Relaxed structures from a DFT study of these cases:
- the reaction O-H* + Hf(NMe2)4 → O-Hf(NMe2)3* + HNMe2 (Hf(NMe2)4 = tetrakis(dimethylamido)hafnium) at a full inhibitor layer of (dimethylamino)trimethylsilane (bound by SiMe3(NMe2) + H* → SiC3H9* + C2H7N; 3.4 per nm²), less one molecule per cell, on amorphous TiO2 with 4.1 OH per nm²
- tetrakis(dimethylamido)hafnium adsorbed on a full inhibitor layer of (dimethylamino)trimethylsilane (bound by SiMe3(NMe2) + H* → SiC3H9* + C2H7N; 3.4 per nm²), less one molecule per cell, on amorphous TiO2 with 4.1 OH per nm²
- the reaction O-[C3H9Si]* + Hf(NMe2)4 → O-Hf(NMe2)3* + [C3H9Si]NMe2 (Hf(NMe2)4 = tetrakis(dimethylamido)hafnium) at a full inhibitor layer of (dimethylamino)trimethylsilane (bound by SiMe3(NMe2) + H* → SiC3H9* + C2H7N; 3.4 per nm²), less one molecule per cell, on amorphous TiO2 with 4.1 OH per nm²
- the reaction O-[C3H9Si]* + Hf(NMe2)4 → O-Hf(NMe2)3* + [C3H9Si]NMe2 (Hf(NMe2)4 = tetrakis(dimethylamido)hafnium) at a full inhibitor layer of (dimethylamino)trimethylsilane (bound by SiMe3(NMe2) + H* → SiC3H9* + C2H7N; 3.4 per nm²) on amorphous TiO2 with 4.1 OH per nm²
- tetrakis(dimethylamido)hafnium adsorbed on a full inhibitor layer of (dimethylamino)trimethylsilane (bound by SiMe3(NMe2) + H* → SiC3H9* + C2H7N; 3.4 per nm²) on amorphous TiO2 with 4.1 OH per nm²

They can include metastable forms and reference structures, such as a clean host or a free molecule. Learned potentials proposed many of the starting structures, and made any amorphous part.

A slab (C20H62HfN4O75Si4Ti36), relaxed in r2SCAN+rVV10 with the first 47 atoms held:
202
Lattice="13 0 0 -6.5 11.2583 0 0 0 32.5" pbc="T T F"
O 7.145 3.862 6
O -3.152 5.491 6.403
O 4.19 3.112 6.476
O 3.922 0.177 6.751
Ti 8.773 4.061 6.781
O -2.293 8.465 6.923
O 9.6 2.466 7.042
Ti 5.65 3.967 7.07
Ti -2.344 6.75 7.476
Ti 3.905 1.723 7.724
O 5.365 5.664 7.66
Ti -2.189 10.043 7.885
O -0.652 6.258 7.987
Ti 9.406 1.253 8.396
O 8.118 4.448 8.43
O 4.618 8.38 8.356
O 4.009 11.092 8.418
O 5.609 2.754 8.466
O 7.615 0.843 8.588
O 2.293 1.978 8.579
O -0.467 9.516 8.633
O -3.709 9.711 8.83
Ti 5.281 6.845 9.042
O 4.681 0.531 9.054
O -3.212 6.684 9.059
O 7.301 7.459 9.077
O 1.489 4.777 9.332
O 6.505 10.214 9.358
Ti 4.756 9.804 9.48
Ti 6.247 1.338 9.596
Ti 8.244 5.801 9.605
Ti 0.101 5.889 9.558
Ti -5.105 9.102 9.731
O 9.809 2.031 9.945
O 3.756 6.204 9.909
Ti 1.299 1.832 10.098
Ti 0.307 9.35 10.187
O 2.165 9.78 10.227
O -0.526 1.768 10.281
O 6.402 5.481 10.282
O 0.693 7.411 10.531
Ti 2.87 4.807 10.566
O -1.097 5.112 10.661
O 4.293 3.589 10.766
O 5.373 8.192 10.752
O -0.17 11.157 10.923
O 1.778 0.325 10.963
O 6.792 2.582 11.063
Ti 10.976 1.413 11.204
O 8.903 5.047 11.154
O 1.807 3.078 11.338
O -1.37 8.975 11.279
O 4.438 10.678 11.293
Ti 5.812 4.246 11.44
O -4.345 8.8 11.428
Ti -2.453 4.951 11.839
Ti 2.688 10.11 11.958
O 8.875 0.713 12.068
O 10.748 3.072 12.103
O 1.916 5.509 12.093
Ti 1.481 7.286 12.312
Ti 5.077 7.48 12.338
Ti -2.789 8.595 12.348
O 4.644 5.579 12.427
O 3.112 8.068 12.363
O 0.938 9.361 12.447
Ti 7.578 1.833 12.63
O -2.435 6.766 12.554
Ti 2.123 0.023 12.708
Ti -0.698 10.473 12.653
O -2.678 10.661 12.732
O 6.808 6.963 12.949
O 11.809 1.172 13.123
Ti 1.781 3.339 13.19
O 6.294 3.914 13.315
O 6.413 0.719 13.474
O -5.682 10.274 13.518
O 2.041 1.588 13.581
O 5.379 8.844 13.571
O -2.279 4.73 13.799
O 8.532 2.765 13.856
Ti -1.548 2.979 13.91
O 0.177 3.631 13.944
O 0.499 6.954 13.923
O 3.432 10.396 13.928
Ti 5.356 10.747 13.882
H 0.2 6.036 14.03
Ti 7.282 8.315 14.018
O -1.242 9.156 13.955
O 3.205 3.957 14.147
O -3.816 8.157 14.072
Ti 4.745 4.84 14.188
Ti -2.985 6.421 14.429
Ti 7.627 3.967 14.934
O 8.462 5.546 14.995
O 4.469 6.399 15.037
H 4.972 1.152 15.403
Ti -0.512 8.329 15.352
O 10.873 2.472 15.533
O -1.672 6.82 15.54
O 1.24 8.974 15.478
H 2.401 0.177 15.596
Ti 2.73 9.935 15.588
O 5.707 11.081 15.584
O 5.795 4.068 15.72
O 6.787 8.021 15.732
H -4.367 9.798 16.237
H 6.496 0.971 16.273
H 2.877 2.66 16.339
Ti 5.119 7.538 16.336
O 8.944 0.29 16.377
C 5.457 1.287 16.374
H 0.574 2.548 16.423
C -4.499 10.862 16.435
O 8.179 3.143 16.476
O 3.928 8.917 16.473
Ti 9.533 1.972 16.673
Si 0.261 0.111 16.858
Si 5.227 3.039 16.927
H 3.036 4.318 16.866
O -1.086 9.119 16.891
H 4.963 0.599 17.062
C 3.383 3.3 17.062
C 0.284 1.925 17.271
H -3.876 11.108 17.3
H -0.675 2.274 17.644
H 1.498 5.927 17.912
O 5.215 6.754 17.909
H 2.729 7.218 17.864
H 7.623 7.153 17.851
H 1.026 2.064 18.062
H 3.043 2.994 18.055
H 6.228 9.355 18.242
C 6.135 10.438 18.337
H 0.887 11.022 18.319
O 10.1 2.035 18.38
C 6.061 3.467 18.537
H 6.473 4.48 18.482
C 2.181 6.539 18.515
Si -0.866 9.295 18.514
H 1.65 9.454 18.545
H 3.614 5.135 18.592
H 5.091 10.676 18.55
H 6.895 2.795 18.746
H -0.677 6.806 18.706
H -4.578 8.489 18.688
C 8.087 7.444 18.79
C 0.799 10.069 18.845
H 8.988 6.833 18.925
H 4.448 0.195 19.058
H -3.164 10.072 19.109
H 1.588 7.129 19.209
H 6.735 10.73 19.205
H -2.361 4.91 19.322
N 3.116 5.696 19.28
C -1.042 7.619 19.334
C -2.145 10.398 19.322
H 5.368 3.421 19.382
H 8.903 4.627 19.423
H -2.096 7.421 19.54
H 1.632 4.199 19.551
Si 10.177 2.575 19.939
C 9.86 4.406 19.9
N 7.176 7.282 19.902
H 0.895 10.274 19.915
Hf 5.195 6.785 19.996
H -0.366 2.848 20.106
C 2.372 4.759 20.134
H -0.512 7.583 20.29
H -2.002 10.322 20.405
H 12.166 1.198 20.523
H 7.893 1.821 20.565
C -1.117 2.247 20.623
H 3.067 4.069 20.609
H 7.225 4.548 20.875
H 9.849 4.846 20.901
H 1.842 5.31 20.912
H 9.1 0.595 20.958
C 8.902 1.67 20.955
N 4.326 8.363 20.954
H 2.389 9.193 21.128
H 6.031 9.583 21.068
H 4.499 10.466 21.059
H 2.443 7.43 21.161
C 7.85 7.556 21.158
H -4.772 8.59 21.193
H 8.715 6.892 21.305
C 5.001 9.557 21.42
N 5.381 5.352 21.475
C 2.975 8.331 21.474
H -1.081 2.505 21.685
H 6.189 3.41 21.749
C 6.503 4.464 21.686
H 8.914 2.017 21.992
H 7.175 7.419 22.007
H 3.635 5.964 22.49
H 5.009 9.606 22.521
H 7.024 4.697 22.629
C 4.488 5.295 22.613
H 2.966 8.351 22.576
H 4.091 4.28 22.778
H 5.001 5.588 23.543

A slab (C18H55HfN3O75Si4Ti36), relaxed in r2SCAN+rVV10 with the first 47 atoms held:
192
Lattice="13 0 0 -6.5 11.2583 0 0 0 32.5" pbc="T T F"
O 7.145 3.862 6
O -3.152 5.491 6.403
O 4.19 3.112 6.476
O 3.922 0.177 6.751
Ti 8.773 4.061 6.781
O -2.293 8.465 6.923
O 9.6 2.466 7.042
Ti 5.65 3.967 7.07
Ti -2.344 6.75 7.476
Ti 3.905 1.723 7.724
O 5.365 5.664 7.66
Ti -2.189 10.043 7.885
O -0.652 6.258 7.987
Ti 9.406 1.253 8.396
O 8.118 4.448 8.43
O 4.618 8.38 8.356
O 4.009 11.092 8.418
O 5.609 2.754 8.466
O 7.615 0.843 8.588
O 2.293 1.978 8.579
O -0.467 9.516 8.633
O -3.709 9.711 8.83
Ti 5.281 6.845 9.042
O 4.681 0.531 9.054
O -3.212 6.684 9.059
O 7.301 7.459 9.077
O 1.489 4.777 9.332
O 6.505 10.214 9.358
Ti 4.756 9.804 9.48
Ti 6.247 1.338 9.596
Ti 8.244 5.801 9.605
Ti 0.101 5.889 9.558
Ti -5.105 9.102 9.731
O 9.809 2.031 9.945
O 3.756 6.204 9.909
Ti 1.299 1.832 10.098
Ti 0.307 9.35 10.187
O 2.165 9.78 10.227
O -0.526 1.768 10.281
O 6.402 5.481 10.282
O 0.693 7.411 10.531
Ti 2.87 4.807 10.566
O -1.097 5.112 10.661
O 4.293 3.589 10.766
O 5.373 8.192 10.752
O -0.17 11.157 10.923
O 1.778 0.325 10.963
O 6.786 2.582 11.074
Ti 10.977 1.414 11.206
O 8.905 5.048 11.154
O 1.813 3.076 11.341
O -1.372 8.971 11.26
O 4.438 10.681 11.292
Ti 5.808 4.247 11.446
O -4.341 8.8 11.424
Ti -2.452 4.949 11.84
Ti 2.684 10.116 11.955
O 8.873 0.718 12.069
O 10.749 3.071 12.109
O 1.92 5.51 12.094
Ti 1.478 7.285 12.311
Ti 5.057 7.475 12.332
Ti -2.776 8.592 12.337
O 4.633 5.57 12.424
O 3.108 8.07 12.356
O 0.935 9.362 12.442
O -2.429 6.764 12.549
Ti 7.576 1.836 12.642
Ti 2.126 0.011 12.701
Ti -0.697 10.483 12.652
O -2.67 10.667 12.717
O 6.798 6.947 12.933
O 11.819 1.174 13.121
Ti 1.792 3.326 13.195
O 6.262 3.904 13.341
O 6.42 0.71 13.494
O -5.688 10.252 13.481
O 2.031 1.574 13.576
O 5.373 8.833 13.568
O 8.52 2.795 13.844
O -2.268 4.732 13.803
Ti -1.535 2.98 13.912
O 0.189 3.634 13.938
O 0.498 6.949 13.921
O -1.256 9.138 13.923
O 3.443 10.405 13.913
Ti 5.373 10.744 13.866
H 0.216 6.027 14.039
Ti 7.28 8.294 13.993
O -3.823 8.15 14.059
O 3.214 3.927 14.178
Ti 4.732 4.846 14.194
Ti -2.975 6.424 14.424
Ti 7.617 3.994 14.946
O 8.467 5.565 14.989
O 4.398 6.448 14.968
Ti -0.51 8.339 15.328
H 4.46 1.534 15.363
O 1.24 9.002 15.429
H 2.538 0.087 15.511
O 10.903 2.472 15.541
O -1.679 6.842 15.547
Ti 2.72 9.968 15.562
O 5.762 11.063 15.563
O 6.759 7.989 15.709
O 5.811 4.21 15.774
H 6.047 1.153 16.034
H -4.322 9.688 16.047
O 8.951 0.327 16.34
C 5.054 1.539 16.281
H 0.76 2.445 16.308
Ti 5.068 7.56 16.255
C -4.405 10.744 16.305
O 8.209 3.166 16.457
O 3.934 8.963 16.451
Ti 9.558 1.991 16.683
H 2.765 3.876 16.651
Si 0.389 0.048 16.784
O -1.069 9.183 16.837
H 4.597 0.828 16.969
Si 5.161 3.243 17.011
C 0.476 1.859 17.185
H -3.778 10.895 17.187
C 3.491 3.931 17.462
H -0.461 2.257 17.571
H 7.947 6.792 17.652
H 3.579 4.969 17.785
H 1.251 2.002 17.944
O 5.167 6.774 17.859
H 6.526 9.249 18.061
H -4.062 8.147 18.187
H 7.203 0.08 18.251
H 3.096 3.355 18.304
C 6.339 10.31 18.254
O 10.12 2.033 18.393
Si -0.78 9.367 18.449
H 1.664 9.869 18.361
H 6.924 2.399 18.524
C 6.231 3.24 18.535
C 8.566 7.154 18.477
H 5.281 10.448 18.477
H 6.824 4.151 18.641
H -3.567 6.488 18.557
H 0.271 7.146 18.746
C 0.765 10.362 18.734
H 4.346 0.101 19.019
H -1.467 7.056 19.032
H 3.471 8.66 19.089
H -3.157 9.902 19.073
H -6.08 10.578 19.141
C -0.579 7.667 19.197
C -2.166 10.301 19.292
H 5.594 3.157 19.418
H -2.027 4.756 19.517
Hf 5.808 6.963 19.727
N 7.809 7.192 19.721
H 9.231 4.656 19.818
H 0.9 10.524 19.807
Si 10.289 2.428 19.99
H 3.711 10.124 20.04
H -0.23 2.261 20.064
C 10.207 4.282 20.136
C 3.624 9.028 20.109
H -0.4 7.722 20.274
H -2.018 10.247 20.375
H 12.017 0.723 20.498
C 11.936 1.807 20.604
H 7.938 1.9 20.588
H 3.399 5.693 20.709
N 4.792 8.423 20.707
H 2.711 8.812 20.686
H -4.06 8.659 20.76
C -4.4 7.619 20.856
H 9.011 0.565 21.028
C 8.922 1.652 20.993
H 3.849 4.007 20.995
N 5.467 5.379 20.96
H -3.507 6.989 20.975
H -2.632 4.603 21.169
C 4.09 5.048 21.264
H 7.423 4.813 21.448
H 6.25 3.491 21.515
H -0.947 2.047 21.665
C 6.393 4.565 21.711
H 8.019 7.543 21.78
H 8.961 2.024 22.021
C 5.007 8.872 22.062
H 5.21 9.953 22.107
H 3.865 5.171 22.334
H 5.859 8.357 22.514
H 4.129 8.679 22.698
H 6.269 4.709 22.796

A slab (C12H38O75Si4Ti36), relaxed in r2SCAN+rVV10 with the first 47 atoms held:
165
Lattice="13 0 0 -6.5 11.2583 0 0 0 30" pbc="T T F"
O 7.145 3.862 6
O -3.152 5.491 6.403
O 4.19 3.112 6.476
O 3.922 0.177 6.751
Ti 8.773 4.061 6.781
O -2.293 8.465 6.923
O 9.6 2.466 7.042
Ti 5.65 3.967 7.07
Ti -2.344 6.75 7.475
Ti 3.905 1.723 7.724
O 5.365 5.664 7.66
Ti -2.189 10.043 7.885
O -0.652 6.258 7.987
Ti 9.406 1.253 8.396
O 8.118 4.448 8.43
O 4.618 8.38 8.356
O 4.009 11.092 8.418
O 5.609 2.754 8.466
O 7.615 0.843 8.588
O 2.293 1.978 8.579
O -0.467 9.516 8.633
O -3.709 9.711 8.83
Ti 5.281 6.845 9.042
O 4.681 0.531 9.054
O -3.212 6.684 9.059
O 7.301 7.459 9.077
O 1.489 4.777 9.332
O 6.505 10.214 9.357
Ti 4.756 9.804 9.48
Ti 6.247 1.338 9.596
Ti 8.244 5.801 9.605
Ti 0.101 5.889 9.558
Ti -5.105 9.102 9.731
O 9.809 2.031 9.945
O 3.756 6.204 9.909
Ti 1.299 1.832 10.098
Ti 0.307 9.35 10.187
O 2.165 9.78 10.227
O -0.526 1.768 10.281
O 6.402 5.481 10.282
O 0.693 7.411 10.531
Ti 2.87 4.807 10.566
O -1.097 5.112 10.661
O 4.293 3.589 10.766
O 5.373 8.192 10.752
O -0.17 11.157 10.923
O 1.778 0.325 10.963
O 6.781 2.58 11.081
Ti 10.978 1.407 11.201
O 8.9 5.039 11.151
O -1.38 8.965 11.243
O 1.809 3.076 11.342
O 4.43 10.681 11.285
Ti 5.804 4.251 11.446
O -4.351 8.798 11.435
Ti -2.457 4.943 11.835
Ti 2.686 10.113 11.956
O 8.873 0.711 12.079
O 10.745 3.06 12.105
O 1.915 5.514 12.086
Ti 1.485 7.288 12.307
Ti 5.065 7.484 12.334
Ti -2.768 8.584 12.331
O 4.628 5.581 12.404
O 3.111 8.081 12.365
O 0.931 9.359 12.431
O -2.437 6.754 12.545
Ti 7.567 1.823 12.641
Ti 2.143 0.039 12.706
Ti -0.699 10.486 12.651
O -2.662 10.671 12.715
O 6.807 6.963 12.913
O 11.838 1.17 13.123
Ti 1.778 3.336 13.195
O 6.231 3.916 13.351
O 6.407 0.706 13.509
O 5.395 8.874 13.535
O -5.65 10.287 13.521
O 2.058 1.593 13.597
O 8.48 2.802 13.84
O -2.287 4.719 13.793
Ti -1.545 2.972 13.899
O 0.173 3.64 13.937
O 0.523 6.929 13.925
Ti 7.314 8.329 13.944
O -1.257 9.113 13.891
Ti 5.377 10.757 13.906
H 0.232 6.009 14.034
O 3.451 10.439 13.958
O -3.811 8.142 14.064
O 3.179 3.978 14.172
Ti 4.715 4.867 14.179
Ti -2.989 6.404 14.427
O 4.446 6.497 14.918
Ti 7.565 3.977 14.962
O 8.462 5.524 15.022
Ti -0.481 8.314 15.283
H 4.152 1.668 15.401
O 1.256 9.034 15.382
O 10.834 2.438 15.498
O -1.668 6.812 15.516
Ti 2.74 9.972 15.608
O 5.76 11.022 15.613
O 6.791 8.018 15.658
O 5.742 4.219 15.785
H -4.062 10.609 15.891
H 5.643 1.136 16.19
H 1.308 2.11 16.175
Ti 5.133 7.582 16.219
C 4.69 1.648 16.353
O 8.999 0.263 16.538
O 8.114 3.097 16.456
O 3.938 8.91 16.46
H 2.625 4.255 16.557
Ti 9.525 1.994 16.69
O -1.048 9.136 16.784
C -4.61 10.382 16.808
Si 0.262 0.023 16.94
H -4.688 9.301 16.901
H 4.106 1.036 17.044
C 0.657 1.835 17.008
H -0.229 2.466 16.976
Si 4.937 3.365 17.021
C 3.322 4.223 17.392
H -3.988 10.744 17.635
H -1.452 5.085 17.712
H 3.503 5.237 17.752
O 5.379 6.761 17.82
H 1.201 2.047 17.933
H 6.22 6.347 18.04
H 0.663 6.982 18.117
H 2.837 3.674 18.205
H 1.687 8.415 18.246
O 10.187 2.343 18.321
Si -0.72 9.038 18.402
H 6.861 2.83 18.523
H -0.145 4.162 18.462
H 5.667 9.643 18.467
C 5.842 10.721 18.457
H 0.458 11.204 18.476
C 5.905 3.341 18.609
C 0.779 7.942 18.63
H 4.875 11.219 18.556
C -1.1 4.653 18.654
H -2.494 7.36 18.757
H 5.27 0.142 18.96
H 6.079 4.343 19.005
H 8.687 4.936 18.974
C -0.358 10.749 19.044
C -2.213 8.298 19.241
H -3.071 8.971 19.181
H -0.911 5.483 19.341
H 6.435 10.966 19.344
H 5.3 2.811 19.352
Si 10.641 3.507 19.413
H 0.949 7.72 19.687
C 9.132 4.5 19.873
H -0.062 10.718 20.096
H -2.02 8.091 20.297
H 8.369 3.89 20.36
H 9.396 5.32 20.546
H -0.763 2.044 20.597
C 11.36 2.626 20.887
H 10.636 1.939 21.329
H -1.332 3.334 21.66

A slab (C20H62HfN4O75Si4Ti36), relaxed in r2SCAN+rVV10 with the first 47 atoms held:
202
Lattice="13 0 0 -6.5 11.2583 0 0 0 32.5" pbc="T T F"
O 7.145 3.862 6
O -3.152 5.491 6.403
O 4.19 3.112 6.476
O 3.922 0.177 6.751
Ti 8.773 4.061 6.781
O -2.293 8.465 6.923
O 9.6 2.466 7.042
Ti 5.65 3.967 7.07
Ti -2.344 6.75 7.476
Ti 3.905 1.723 7.724
O 5.365 5.664 7.66
Ti -2.189 10.043 7.885
O -0.652 6.258 7.987
Ti 9.406 1.253 8.396
O 8.118 4.448 8.43
O 4.618 8.38 8.356
O 4.009 11.092 8.418
O 5.609 2.754 8.466
O 7.615 0.843 8.588
O 2.293 1.978 8.579
O -0.467 9.516 8.633
O -3.709 9.711 8.83
Ti 5.281 6.845 9.042
O 4.681 0.531 9.054
O -3.212 6.684 9.059
O 7.301 7.459 9.077
O 1.489 4.777 9.332
O 6.505 10.214 9.358
Ti 4.756 9.804 9.48
Ti 6.247 1.338 9.596
Ti 8.244 5.801 9.605
Ti 0.101 5.889 9.558
Ti -5.105 9.102 9.731
O 9.809 2.031 9.945
O 3.756 6.204 9.909
Ti 1.299 1.832 10.098
Ti 0.307 9.35 10.187
O 2.165 9.78 10.227
O -0.526 1.768 10.281
O 6.402 5.481 10.282
O 0.693 7.411 10.531
Ti 2.87 4.807 10.566
O -1.097 5.112 10.661
O 4.293 3.589 10.766
O 5.373 8.192 10.752
O -0.17 11.157 10.923
O 1.778 0.325 10.963
O 6.791 2.576 11.084
O 8.91 5.04 11.15
Ti 10.975 1.427 11.214
O -1.385 8.966 11.229
O 1.8 3.086 11.33
O 4.432 10.692 11.294
Ti 5.812 4.242 11.442
O -4.355 8.801 11.436
Ti -2.451 4.94 11.845
Ti 2.682 10.123 11.956
O 8.868 0.726 12.086
O 10.734 3.068 12.136
O 1.911 5.503 12.097
Ti 1.477 7.288 12.307
Ti 5.058 7.472 12.33
Ti -2.765 8.586 12.325
O 4.639 5.565 12.401
O 3.106 8.07 12.354
O 0.93 9.361 12.43
O -2.442 6.756 12.553
Ti -0.702 10.497 12.634
Ti 2.136 0.039 12.702
Ti 7.581 1.852 12.667
O -2.663 10.678 12.705
O 6.809 6.957 12.904
O 11.789 1.182 13.157
Ti 1.764 3.371 13.183
O 6.262 3.897 13.351
O 6.421 0.711 13.488
O 2.05 1.617 13.543
O 5.384 8.853 13.538
O -5.689 10.295 13.487
O -2.28 4.735 13.819
O 8.509 2.784 13.911
O 0.5 6.942 13.915
Ti 7.305 8.326 13.928
O -1.262 9.106 13.854
O 3.433 10.389 13.924
Ti 5.359 10.749 13.879
Ti -1.57 2.977 13.973
O 0.164 3.621 13.964
H 0.211 6.024 14.035
O 3.2 3.972 14.147
O -3.813 8.154 14.062
Ti 4.74 4.85 14.171
Ti -2.991 6.419 14.437
O 4.473 6.496 14.885
Ti 7.602 3.972 15.017
O 8.469 5.541 15.038
H 4.587 1.444 15.2
Ti -0.519 8.356 15.283
O 1.225 9.018 15.421
O -1.682 6.854 15.549
H 2.34 0.57 15.559
O 10.886 2.507 15.623
Ti 2.72 9.961 15.579
O 5.716 11.042 15.593
O 6.805 8.024 15.65
H -4.178 10.061 15.737
O 5.754 4.194 15.797
H 6.127 1.194 16.024
C 5.083 1.485 16.173
Ti 5.127 7.585 16.195
C -4.428 11.005 16.221
O 8.942 0.323 16.339
H 2.542 3.503 16.431
O 3.931 8.915 16.449
O 8.161 3.162 16.543
O -1.172 9.282 16.695
H 4.635 0.72 16.804
Ti 9.529 1.976 16.777
H 0.338 2.442 16.762
Si -6.169 11.207 16.834
Si 4.984 3.174 16.922
H -3.784 11.087 17.1
C 3.247 3.8 17.204
H 3.235 4.89 17.285
C 0.228 1.673 17.529
H -3.96 8.8 17.503
O 5.274 6.641 17.739
H -1.86 5.543 17.787
H 5.974 5.986 17.845
H -3.261 7.247 17.904
H 6.605 8.962 17.914
H -0.716 1.85 18.045
H -1.739 3.825 18.132
H 1.044 1.801 18.249
H 2.892 3.404 18.159
C -3.33 8.287 18.229
C 6.434 10.003 18.187
Si -1.63 9.065 18.261
H 2.127 9.539 18.284
O 9.961 1.941 18.51
H 0.595 8.025 18.508
H 5.403 10.122 18.527
H 6.772 2.682 18.587
C 5.796 3.163 18.595
C -1.579 4.817 18.553
H -0.508 4.922 18.73
H 1.62 11.175 18.695
H 3.996 0.083 18.853
H 8.427 5.835 18.919
H 8.31 4.084 19.028
H -0.663 6.914 19.018
C -0.349 7.95 19.05
H 7.097 10.202 19.032
H 5.889 4.146 19.059
C 2.009 10.246 19.119
H -0.757 11.248 19.094
H 5.137 2.572 19.24
H -3.847 8.315 19.19
C -1.692 10.69 19.185
H 4.005 8.516 19.442
C 8.577 4.98 19.586
H 1.244 9.834 19.788
N 3.254 10.454 19.824
Si -2.634 4.965 20.082
H -0.151 8.204 20.092
H 0.156 0.75 20.222
H -1.853 10.484 20.248
H -0.301 3.132 20.282
C 3.794 9.195 20.28
Hf 10.037 1.133 20.39
H 7.891 5.106 20.426
H -2.499 7.388 20.597
H 4.723 9.355 20.828
H 3.089 8.665 20.944
H 7.6 3.113 21.008
N 10.78 3.544 21.11
C -0.028 0.392 21.238
C -0.741 3.487 21.215
C -2.347 6.471 21.162
H 6.349 1.914 21.318
H 6.756 10.586 21.271
H -0.311 4.472 21.445
N 8.324 1.205 21.513
N 11.596 0.591 21.618
C 7.344 2.26 21.633
H -1.348 6.519 21.598
H 0.669 0.926 21.907
H 0.378 10.977 21.937
H -0.468 2.799 22.01
H -3.072 6.473 21.98
H 2.064 10.46 22.123
C 7.88 0.041 22.258
C 10.25 3.688 22.483
H 9.187 3.922 22.461
H 7.245 2.613 22.673
C 11.38 0.138 22.976
H 10.383 2.751 23.029
H -2.229 4.482 23.031
H 5.121 10.328 23.098
H 7.816 0.257 23.336
H 10.342 0.282 23.282
H 12.015 0.69 23.69

A slab (C15H47HfN3O75Si3Ti36), relaxed in r2SCAN+rVV10 with the first 47 atoms held:
180
Lattice="13 0 0 -6.5 11.2583 0 0 0 32.5" pbc="T T F"
O 7.145 3.862 6
O -3.152 5.491 6.403
O 4.19 3.112 6.476
O 3.922 0.177 6.751
Ti 8.773 4.061 6.781
O -2.293 8.465 6.923
O 9.6 2.466 7.042
Ti 5.65 3.967 7.07
Ti -2.344 6.75 7.476
Ti 3.905 1.723 7.724
O 5.365 5.664 7.66
Ti -2.189 10.043 7.885
O -0.652 6.258 7.987
Ti 9.406 1.253 8.396
O 8.118 4.448 8.43
O 4.618 8.38 8.356
O 4.009 11.092 8.418
O 5.609 2.754 8.466
O 7.615 0.843 8.588
O 2.293 1.978 8.579
O -0.467 9.516 8.633
O -3.709 9.711 8.83
Ti 5.281 6.845 9.042
O 4.681 0.531 9.054
O -3.212 6.684 9.059
O 7.301 7.459 9.077
O 1.489 4.777 9.332
O 6.505 10.214 9.358
Ti 4.756 9.804 9.48
Ti 6.247 1.338 9.596
Ti 8.244 5.801 9.605
Ti 0.101 5.889 9.558
Ti -5.105 9.102 9.731
O 9.809 2.031 9.945
O 3.756 6.204 9.909
Ti 1.299 1.832 10.098
Ti 0.307 9.35 10.187
O 2.165 9.78 10.227
O -0.526 1.768 10.281
O 6.402 5.481 10.282
O 0.693 7.411 10.531
Ti 2.87 4.807 10.566
O -1.097 5.112 10.661
O 4.293 3.589 10.766
O 5.373 8.192 10.752
O -0.17 11.157 10.923
O 1.778 0.325 10.963
O 6.78 2.579 11.081
O 8.892 5.033 11.149
Ti 10.978 1.409 11.2
O 1.81 3.082 11.334
O -1.373 8.969 11.253
O 4.433 10.678 11.29
Ti 5.806 4.25 11.448
O -4.349 8.794 11.43
Ti -2.462 4.937 11.826
Ti 2.686 10.117 11.955
O 8.862 0.711 12.07
O 10.744 3.06 12.097
O 1.923 5.504 12.098
Ti 1.488 7.29 12.305
Ti 5.072 7.481 12.339
Ti -2.774 8.59 12.33
O 4.643 5.578 12.428
O 3.115 8.074 12.362
O 0.937 9.354 12.44
O -2.444 6.757 12.529
Ti 7.562 1.823 12.647
Ti 2.142 0.049 12.705
Ti -0.7 10.479 12.656
O -2.665 10.671 12.714
O 6.82 6.976 12.915
O 11.823 1.175 13.117
Ti 1.789 3.374 13.189
O 6.25 3.905 13.348
O 6.401 0.706 13.51
O -5.672 10.291 13.487
O 2.054 1.619 13.564
O 5.386 8.859 13.563
O 8.506 2.777 13.849
O -2.301 4.714 13.777
Ti -1.54 2.978 13.902
O 0.179 3.656 13.924
O 0.528 6.939 13.924
O -1.253 9.122 13.91
O 3.439 10.424 13.935
Ti 5.371 10.76 13.888
H 0.234 6.02 14.034
Ti 7.317 8.34 13.951
O -3.801 8.16 14.062
O 3.189 3.988 14.2
Ti 4.736 4.856 14.207
Ti -2.985 6.407 14.401
Ti 7.607 3.985 14.944
O 4.489 6.492 14.948
O 8.457 5.556 14.986
Ti -0.498 8.297 15.302
O 1.214 9.029 15.443
O 10.889 2.474 15.523
O -1.642 6.761 15.478
H 2.501 0.368 15.594
Ti 2.705 9.982 15.579
O 5.774 11.091 15.579
O 6.82 8.076 15.685
O 5.799 4.198 15.777
H -4.261 9.906 15.942
H 4.741 1.331 15.962
Ti 5.143 7.638 16.215
H 0.652 2.529 16.316
C -4.394 10.917 16.324
O 8.926 0.316 16.398
O 3.944 8.973 16.439
O 8.169 3.169 16.467
H 6.344 1.212 16.685
Ti 9.538 2.001 16.671
H 2.835 3.628 16.712
Si 0.372 0.123 16.82
C 5.33 1.583 16.848
O -1.183 8.971 16.84
C 0.407 1.941 17.204
Si 5.271 3.411 17.186
H -3.761 11.005 17.212
H -4.15 8.17 17.353
C 3.518 3.947 17.5
H -0.53 2.319 17.61
H 3.446 5.03 17.614
H -3.412 6.584 17.592
H 4.905 1.026 17.688
O 5.286 6.822 17.824
H 1.198 2.113 17.94
C -3.497 7.591 18.008
H 6.044 6.304 18.114
H -0.603 6.231 18.215
Si -1.817 8.378 18.25
H 6.557 9.349 18.23
H 7.158 4.574 18.348
C 6.303 10.409 18.302
O 10.093 2.063 18.365
H 3.178 3.498 18.439
H 2.04 9.384 18.41
H 5.22 10.481 18.433
C 6.341 3.909 18.643
H 1.32 10.944 18.821
C -0.647 7.076 18.909
H -3.996 7.508 18.98
H 0.368 7.456 19.042
H 6.827 3.035 19.085
C 1.82 10.065 19.246
H -2.827 10.448 19.185
H -6.222 10.8 19.208
H 5.742 4.395 19.418
C -1.983 9.805 19.448
H -1.085 10.425 19.466
H 4.024 8.598 19.674
H -0.2 2.538 19.924
H -0.99 6.69 19.873
H 1.098 9.558 19.902
N 3.02 10.434 19.97
Hf 9.917 1.148 20.116
C 3.72 9.275 20.485
H -2.158 9.436 20.463
C -0.182 2.129 20.935
H 0.697 1.472 21.018
H 4.621 9.58 21.021
N 8.357 1.953 21.146
N 11.591 1.42 21.219
H 9.44 3.761 21.18
H 7.686 3.964 21.214
H 3.085 8.701 21.176
H 7.06 0.319 21.34
H 6.247 1.893 21.291
H -0.028 2.964 21.635
C 8.511 3.332 21.572
C 7.141 1.361 21.653
C 11.538 0.928 22.583
H 8.546 3.419 22.669
H 12.339 0.2 22.783
H 10.584 0.424 22.779
H 7.105 1.386 22.753
H 11.637 1.742 23.316
